Relaxed point defects in SnS2 (P-3m1)

Each is one defect in a periodic cell, named by the atoms that it adds and removes. Nearby atoms may have rearranged, and its site needn't be the most stable one. Unless it was free, the lattice is the bulk crystal's, which may come from another functional.

One interstitial F atom (FS36Sn18, charge -1), loosely relaxed in r2SCAN+rVV10:
55
Lattice="10.9821 0 0 5.491 9.5108 0 0 0 11.9296" pbc="T T T"
Sn 10.981 0 0.632
S 3.667 2.107 1.418
S 7.296 2.118 1.419
S 5.492 5.266 1.418
S 9.153 5.284 1.373
S 12.789 5.281 1.363
S 10.968 8.45 1.378
S 10.965 2.335 1.508
S 7.504 8.33 1.514
S 14.446 8.34 1.523
F 0.003 0.002 2.969
S 2.025 1.17 4.435
S 8.982 1.178 4.445
S 5.513 7.19 4.447
S 10.993 4.253 4.54
S 9.178 7.395 4.537
S 12.813 7.395 4.541
S 5.508 1.073 4.589
S 3.681 4.237 4.576
S 7.319 4.226 4.588
Sn 0.008 0.004 5.351
Sn 1.835 3.173 6.016
Sn 9.162 3.171 6.03
Sn 3.662 6.343 6.028
Sn 7.331 6.346 6.031
Sn 10.986 6.344 5.996
Sn 9.156 9.508 6.018
Sn 12.82 9.505 6.03
Sn 5.49 3.176 6.084
S 10.988 1.974 7.286
S 7.207 8.525 7.288
S 14.728 8.498 7.311
S 3.644 2.099 7.513
S 7.326 2.102 7.515
S 5.49 5.297 7.521
S 9.154 5.28 7.484
S 12.792 5.28 7.481
S 10.974 8.436 7.485
S 5.505 1.082 10.403
S 3.685 4.236 10.403
S 7.32 4.232 10.405
S 10.993 4.227 10.376
S 9.144 7.415 10.355
S 12.829 7.407 10.379
S 1.753 1.011 10.578
S 9.271 0.986 10.606
S 5.492 7.546 10.605
Sn 10.97 6.352 11.806
Sn 3.66 0.002 11.852
Sn 7.319 0.003 11.869
Sn 1.839 3.165 11.857
Sn 5.487 3.173 11.894
Sn 9.146 3.168 11.854
Sn 3.667 6.343 11.869
Sn 7.32 6.346 11.851

One interstitial F atom (FS36Sn18, charge +1), relaxed in r2SCAN+rVV10:
55
Lattice="10.9821 0 0 5.491 9.5108 0 0 0 11.9296" pbc="T T T"
F 3.143 2.065 0.867
S 10.921 2.141 1.407
S 12.747 5.231 1.375
S 9.041 5.323 1.433
S 5.395 5.455 1.366
S 14.568 8.44 1.415
S 10.826 8.527 1.395
S 7.267 8.579 1.399
S 7.553 1.86 1.676
S 5.602 2.278 1.956
S 1.819 0.986 4.53
S 3.641 4.141 4.515
S 7.298 4.141 4.525
S 10.951 4.159 4.524
S 5.466 7.339 4.524
S 9.122 7.339 4.54
S 12.784 7.342 4.533
S 5.485 0.938 4.613
S 9.135 0.968 4.571
Sn 1.795 3.09 5.982
Sn 5.458 3.088 6.004
Sn 9.119 3.092 6.001
Sn 3.625 6.26 5.97
Sn 7.279 6.258 5.976
Sn 10.949 6.263 5.987
Sn 5.464 9.439 6.007
Sn 9.103 9.427 6.037
Sn 12.793 9.415 6.066
S 5.438 5.201 7.447
S 9.097 5.21 7.445
S 12.775 5.198 7.443
S 3.612 2.043 7.468
S 7.279 2.042 7.481
S 10.942 2.044 7.463
S 10.926 8.348 7.491
S 7.268 8.361 7.463
S 14.615 8.351 7.478
S 1.722 1.086 10.349
S 9.06 1.113 10.437
S 7.247 4.24 10.448
S 3.508 4.257 10.377
S 10.837 4.31 10.368
S 5.417 7.448 10.373
S 9.068 7.401 10.382
S 12.712 7.432 10.408
S 5.398 1.134 10.472
Sn 5.332 3.364 11.719
Sn 3.537 0.01 11.767
Sn 12.61 3.199 11.764
Sn 10.876 0.02 11.862
Sn 9.096 3.24 11.893
Sn 7.232 6.441 11.886
Sn 10.883 6.388 11.92
Sn 14.55 6.415 11.862
Sn 12.741 9.494 11.87

One interstitial F atom (FS36Sn18, charge +3), loosely relaxed in r2SCAN+rVV10:
55
Lattice="10.9821 0 0 5.491 9.5108 0 0 0 11.9296" pbc="T T T"
F 10.932 2.336 0.702
S 3.57 2.182 1.376
S 7.399 2.182 1.382
S 5.474 5.327 1.413
S 9.164 5.268 1.39
S 12.767 5.263 1.388
S 10.964 8.507 1.45
S 7.24 8.572 1.384
S 14.69 8.552 1.379
S 11.68 2.398 3.253
S 9.049 0.924 4.436
S 10.993 3.957 4.401
S 7.266 4.157 4.449
S 1.687 1.087 4.473
S 5.455 7.307 4.457
S 5.412 0.968 4.604
S 3.547 4.097 4.622
S 12.747 7.278 4.587
S 9.217 7.381 4.573
Sn 9.071 3.04 5.869
Sn 7.313 6.274 5.887
Sn 16.374 9.407 5.911
Sn 5.493 3.126 6.007
Sn 3.672 6.27 5.997
Sn 12.824 9.451 6.01
Sn 11.003 6.434 6.201
Sn 9.294 9.394 6.211
Sn 1.888 3.136 6.309
S 9.181 5.158 7.331
S 10.916 2.03 7.396
S 7.33 2.062 7.442
S 5.516 5.243 7.432
S 7.29 8.443 7.355
S 14.647 8.387 7.455
S 3.695 2.019 7.589
S 12.797 5.271 7.57
S 11.045 8.43 7.66
S 5.505 7.361 10.341
S 1.807 1.122 10.394
S 5.502 1.123 10.441
S 9.164 1.113 10.385
S 3.705 4.306 10.361
S 7.282 4.318 10.36
S 10.974 4.326 10.362
S 9.136 7.468 10.43
S 12.829 7.462 10.446
Sn 9.105 3.27 11.714
Sn 12.84 3.275 11.714
Sn 5.477 9.439 11.672
Sn 3.66 0.058 11.899
Sn 7.309 0.054 11.905
Sn 5.49 3.227 11.884
Sn 7.323 6.387 11.891
Sn 10.97 6.42 11.893
Sn 14.634 6.38 11.887

One interstitial F atom (FS36Sn18, atomic moments summing to 0.6 μB), relaxed in r2SCAN+rVV10:
55
Lattice="10.9821 0 0 5.491 9.5108 0 0 0 11.9296" pbc="T T T"
F 3.143 2.072 0.875
S 10.956 2.141 1.425
S 12.738 5.237 1.388
S 9.073 5.362 1.44
S 5.387 5.469 1.388
S 14.568 8.438 1.434
S 10.825 8.526 1.401
S 7.285 8.58 1.394
S 7.547 1.872 1.712
S 5.587 2.264 1.961
S 1.815 0.982 4.544
S 3.639 4.128 4.496
S 7.297 4.143 4.53
S 10.941 4.158 4.521
S 5.473 7.337 4.51
S 9.116 7.335 4.54
S 12.772 7.335 4.515
S 5.476 0.922 4.608
S 9.142 0.964 4.566
Sn 3.624 6.256 5.941
Sn 1.795 3.091 5.98
Sn 5.454 3.078 5.991
Sn 9.12 3.084 6
Sn 7.278 6.262 5.979
Sn 10.947 6.257 5.987
Sn 5.46 9.426 6.009
Sn 9.107 9.413 6.048
Sn 12.794 9.408 6.052
S 5.433 5.196 7.426
S 9.093 5.201 7.444
S 12.785 5.197 7.434
S 3.616 2.035 7.464
S 7.279 2.037 7.469
S 10.945 2.034 7.461
S 10.943 8.334 7.494
S 14.611 8.334 7.466
S 7.263 8.36 7.476
S 1.743 1.1 10.345
S 9.048 1.063 10.404
S 3.486 4.266 10.396
S 7.199 4.25 10.412
S 10.877 4.335 10.357
S 9.09 7.42 10.376
S 12.703 7.437 10.424
S 5.405 7.451 10.38
S 5.39 1.148 10.483
Sn 5.33 3.381 11.733
Sn 3.543 0.015 11.771
Sn 12.602 3.205 11.777
Sn 10.874 0.03 11.863
Sn 9.092 3.242 11.872
Sn 7.237 6.431 11.883
Sn 10.888 6.394 11.919
Sn 14.548 6.422 11.88
Sn 12.749 9.508 11.889

One interstitial F atom (FS36Sn18, charge +2, atomic moments summing to 0.6 μB), loosely relaxed in r2SCAN+rVV10:
55
Lattice="10.9821 0 0 5.491 9.5108 0 0 0 11.9296" pbc="T T T"
F 10.861 2.072 0.68
S 3.569 2.126 1.383
S 7.376 2.119 1.397
S 9.155 5.188 1.39
S 12.767 5.202 1.39
S 5.461 5.278 1.422
S 7.229 8.523 1.388
S 14.669 8.512 1.397
S 10.947 8.442 1.452
S 11.69 2.438 3.259
S 9.079 1.051 4.478
S 1.698 1.175 4.478
S 11.033 4.122 4.5
S 7.316 4.214 4.475
S 5.483 7.386 4.472
S 12.831 7.399 4.527
S 9.151 7.472 4.524
S 5.444 1.026 4.576
S 3.628 4.173 4.587
Sn 7.325 6.34 5.91
Sn 16.385 9.489 5.936
Sn 9.105 3.145 5.969
Sn 5.51 3.185 5.99
Sn 3.679 6.326 5.968
Sn 11.009 6.37 6.031
Sn 12.839 9.499 5.993
Sn 9.323 9.424 6.175
Sn 1.886 3.2 6.278
S 5.511 5.301 7.425
S 9.115 5.257 7.406
S 14.658 8.431 7.45
S 7.307 8.512 7.365
S 3.712 2.054 7.545
S 7.306 2.097 7.452
S 10.909 2.072 7.454
S 12.84 5.323 7.546
S 11.063 8.382 7.567
S 9.11 1.046 10.363
S 1.805 1.071 10.392
S 5.478 1.055 10.444
S 10.969 4.226 10.392
S 3.711 4.262 10.368
S 7.26 4.268 10.362
S 5.488 7.344 10.366
S 9.129 7.398 10.439
S 12.804 7.398 10.45
Sn 1.89 3.216 11.71
Sn 9.065 3.185 11.708
Sn 16.431 9.45 11.71
Sn 5.487 3.169 11.89
Sn 7.302 6.34 11.896
Sn 10.958 6.345 11.904
Sn 14.63 6.349 11.894
Sn 9.134 9.502 11.9
Sn 12.779 9.5 11.906

One interstitial Ni atom (NiS36Sn18, charge +2, atomic moments summing to 1.8 μB), relaxed in r2SCAN+rVV10:
55
Lattice="10.9821 0 0 5.491 9.5108 0 0 0 11.9296" pbc="T T T"
Sn 3.695 0.047 0.044
Sn 1.886 3.183 0.044
Sn 5.509 3.186 0.024
Sn 7.317 0.044 0.053
Sn 9.131 3.186 0.059
Sn 3.693 6.32 0.052
Sn 7.322 6.318 0.058
Sn 10.997 6.352 0.113
S 10.993 1.977 1.467
S 3.676 2.125 1.512
S 7.321 2.122 1.518
S 5.496 5.284 1.519
S 9.144 5.281 1.54
S 12.834 5.276 1.533
S 7.209 8.53 1.468
S 10.984 8.481 1.533
S 14.754 8.52 1.478
Ni 0.002 0.002 2.979
S 5.494 1.035 4.423
S 3.644 4.237 4.425
S 7.334 4.233 4.42
S 10.98 4.231 4.44
S 9.156 7.392 4.443
S 12.803 7.392 4.448
S 1.724 0.993 4.481
S 9.267 0.983 4.489
S 5.483 7.539 4.491
Sn 5.48 3.161 5.844
Sn 9.155 3.194 5.901
Sn 12.785 3.195 5.905
Sn 7.343 6.328 5.9
Sn 10.968 6.328 5.936
Sn 14.592 6.329 5.914
Sn 9.164 9.473 5.905
Sn 12.779 9.471 5.914
Sn 16.463 9.507 6.214
S 3.618 2.085 7.31
S 7.324 2.09 7.311
S 5.473 5.293 7.313
S 9.132 5.271 7.392
S 12.792 5.271 7.396
S 7.373 8.394 7.446
S 10.964 8.434 7.392
S 10.958 2.186 7.452
S 14.564 8.404 7.452
S 1.913 1.111 10.43
S 9.106 1.124 10.437
S 5.522 7.329 10.436
S 5.514 1.079 10.496
S 3.687 4.243 10.493
S 7.344 4.242 10.493
S 11.004 4.217 10.576
S 9.151 7.427 10.578
S 12.859 7.431 10.578
Sn 0.014 0.01 11.673

One interstitial Ni atom (NiS36Sn18, charge +4), loosely relaxed in r2SCAN+rVV10:
55
Lattice="10.9821 0 0 5.491 9.5108 0 0 0 11.9296" pbc="T T T"
Sn 3.721 0.075 0.083
Sn 7.304 0.069 0.097
Sn 1.919 3.193 0.085
Sn 5.504 3.189 0.058
Sn 9.098 3.181 0.111
Sn 3.708 6.302 0.098
Sn 7.296 6.297 0.111
Sn 10.994 6.362 0.222
S 10.991 1.898 1.551
S 3.667 2.12 1.562
S 7.311 2.119 1.571
S 5.488 5.28 1.576
S 9.125 5.273 1.603
S 12.844 5.275 1.596
S 10.983 8.5 1.602
S 7.133 8.574 1.561
S 14.813 8.558 1.576
Ni 0.003 0.001 2.978
S 9.346 0.942 4.396
S 1.664 0.955 4.382
S 5.497 1.019 4.358
S 3.63 4.243 4.357
S 7.351 4.24 4.353
S 10.993 4.241 4.385
S 9.163 7.394 4.381
S 12.809 7.388 4.392
S 5.488 7.615 4.404
Sn 5.478 3.159 5.738
Sn 9.183 3.219 5.846
Sn 7.38 6.334 5.847
Sn 12.771 3.213 5.86
Sn 10.97 6.333 5.9
Sn 14.558 6.325 5.872
Sn 9.175 9.441 5.862
Sn 12.76 9.432 5.875
Sn 16.466 9.502 6.244
S 3.599 2.063 7.217
S 7.347 2.069 7.202
S 5.472 5.319 7.212
S 10.96 2.188 7.421
S 9.137 5.269 7.35
S 12.786 5.266 7.357
S 7.378 8.386 7.422
S 10.961 8.434 7.366
S 14.557 8.396 7.425
S 1.92 1.116 10.476
S 5.52 1.085 10.529
S 9.099 1.127 10.471
S 7.342 4.246 10.537
S 3.687 4.253 10.526
S 5.519 7.324 10.464
S 11.005 4.202 10.677
S 9.127 7.442 10.68
S 12.879 7.447 10.671
Sn 0.01 0.008 11.644

One interstitial Ni atom (NiS36Sn18), loosely relaxed in r2SCAN+rVV10:
55
Lattice="10.9821 0 0 5.491 9.5108 0 0 0 11.9296" pbc="T T T"
Sn 5.503 3.178 0.048
Sn 9.142 3.179 0.054
Sn 7.325 6.328 0.051
S 3.502 2.024 1.379
S 11.157 1.996 1.386
S 12.799 5.242 1.402
S 10.936 8.461 1.408
S 14.664 8.463 1.403
S 7.304 8.663 1.39
S 7.316 2.066 1.504
S 5.453 5.298 1.504
S 9.161 5.288 1.508
Ni 1.819 1.048 2.527
S 5.489 1.056 4.527
S 9.176 1.051 4.531
S 3.656 4.227 4.529
S 7.331 4.234 4.51
S 11.008 4.225 4.521
S 5.495 7.418 4.527
S 9.161 7.42 4.527
S 12.824 7.405 4.512
S 1.839 1.064 4.624
Sn 7.323 0.004 5.974
Sn 5.493 3.171 5.978
Sn 9.157 3.172 5.972
Sn 3.667 6.339 5.976
Sn 7.321 6.344 5.977
Sn 10.982 6.338 5.968
Sn 12.814 3.21 6.064
Sn 9.185 9.497 6.061
Sn 16.447 9.493 6.063
S 7.319 2.11 7.435
S 5.486 5.277 7.44
S 9.145 5.281 7.434
S 3.681 2.128 7.485
S 10.948 2.127 7.483
S 12.805 5.311 7.477
S 7.319 8.421 7.486
S 10.997 8.432 7.472
S 14.618 8.438 7.475
S 1.843 1.061 10.243
S 5.545 1.095 10.426
S 9.104 1.119 10.423
S 3.723 4.256 10.417
S 10.926 4.259 10.417
S 5.517 7.327 10.422
S 9.152 7.334 10.416
S 12.824 7.404 10.436
S 7.325 4.228 10.524
Sn 12.813 3.179 11.717
Sn 9.159 9.505 11.723
Sn 16.459 9.503 11.703
Sn 10.99 6.346 11.919
Sn 14.63 6.342 11.922
Sn 12.808 9.496 11.926

One interstitial Ni atom (NiS36Sn18, charge +1, atomic moments summing to 0.9 μB), loosely relaxed in r2SCAN+rVV10:
55
Lattice="10.9821 0 0 5.491 9.5108 0 0 0 11.9296" pbc="T T T"
Sn 14.61 6.338 0.001
Sn 12.797 9.482 0.001
S 3.5 2.017 1.437
S 11.042 2.005 1.395
S 7.285 2.106 1.44
S 12.781 5.231 1.423
S 5.464 5.253 1.448
S 14.643 8.45 1.426
S 10.924 8.453 1.428
S 7.258 8.558 1.394
S 9.127 5.263 1.452
Ni 1.756 1.014 2.531
S 5.504 1.062 4.534
S 9.211 1.057 4.538
S 3.669 4.24 4.533
S 7.353 4.249 4.5
S 11.031 4.232 4.532
S 5.518 7.445 4.524
S 9.176 7.436 4.534
S 12.841 7.411 4.531
S 1.893 1.094 4.671
Sn 7.34 0.015 5.978
Sn 5.514 3.186 5.969
Sn 9.168 3.186 5.971
Sn 3.692 6.35 5.979
Sn 10.991 6.346 5.979
Sn 7.335 6.35 5.973
Sn 12.834 3.238 6.081
Sn 9.22 9.495 6.081
Sn 16.458 9.493 6.076
S 7.33 2.12 7.433
S 5.504 5.284 7.442
S 9.154 5.289 7.44
S 3.696 2.133 7.483
S 10.967 2.122 7.476
S 12.825 5.331 7.484
S 7.33 8.432 7.485
S 11.023 8.437 7.486
S 14.624 8.443 7.479
S 1.828 1.053 10.321
S 5.51 1.089 10.438
S 9.091 1.095 10.403
S 3.692 4.23 10.432
S 7.337 4.24 10.419
S 10.96 4.243 10.415
S 5.49 7.329 10.41
S 9.149 7.369 10.415
S 12.809 7.395 10.441
Sn 16.423 9.485 11.729
Sn 12.801 3.165 11.787
Sn 9.143 9.501 11.789
Sn 5.537 3.202 11.867
Sn 9.129 3.18 11.898
Sn 7.317 6.317 11.907
Sn 10.98 6.341 11.918

One interstitial Ni atom (NiS36Sn18, charge +3, atomic moments summing to 1 μB), loosely relaxed in r2SCAN+rVV10:
55
Lattice="10.9821 0 0 5.491 9.5108 0 0 0 11.9296" pbc="T T T"
Sn 3.727 0.059 0.057
Sn 7.333 0.089 0.096
Sn 1.931 3.191 0.065
Sn 5.537 3.195 0.054
Sn 9.146 3.19 0.09
Sn 3.748 6.304 0.096
Sn 7.35 6.331 0.073
Sn 11.024 6.364 0.184
S 11.013 1.96 1.506
S 3.693 2.125 1.54
S 7.234 8.536 1.483
S 7.344 2.133 1.573
S 5.53 5.293 1.561
S 9.152 5.279 1.573
S 12.869 5.281 1.576
S 11.009 8.501 1.575
S 14.84 8.566 1.573
Ni 0.001 0.002 2.977
S 1.636 0.948 4.381
S 5.466 1.015 4.383
S 3.608 4.233 4.379
S 7.326 4.235 4.385
S 10.949 4.222 4.401
S 9.132 7.38 4.392
S 12.79 7.391 4.415
S 5.46 7.556 4.449
S 9.242 0.977 4.474
Sn 5.453 3.154 5.775
Sn 9.127 3.181 5.885
Sn 12.733 3.207 5.863
Sn 7.324 6.325 5.869
Sn 10.948 6.324 5.903
Sn 14.547 6.322 5.892
Sn 9.143 9.428 5.863
Sn 12.75 9.454 5.901
Sn 16.422 9.492 6.222
S 3.555 2.053 7.221
S 7.274 2.079 7.279
S 5.437 5.287 7.261
S 10.935 2.169 7.436
S 9.11 5.266 7.357
S 12.757 5.255 7.374
S 7.339 8.387 7.426
S 10.928 8.422 7.373
S 14.535 8.389 7.454
S 1.942 1.123 10.435
S 5.548 1.094 10.516
S 9.138 1.127 10.463
S 3.721 4.257 10.515
S 7.37 4.252 10.521
S 5.542 7.347 10.451
S 11.038 4.227 10.631
S 9.202 7.433 10.609
S 12.925 7.463 10.67
Sn 0.055 0.022 11.664
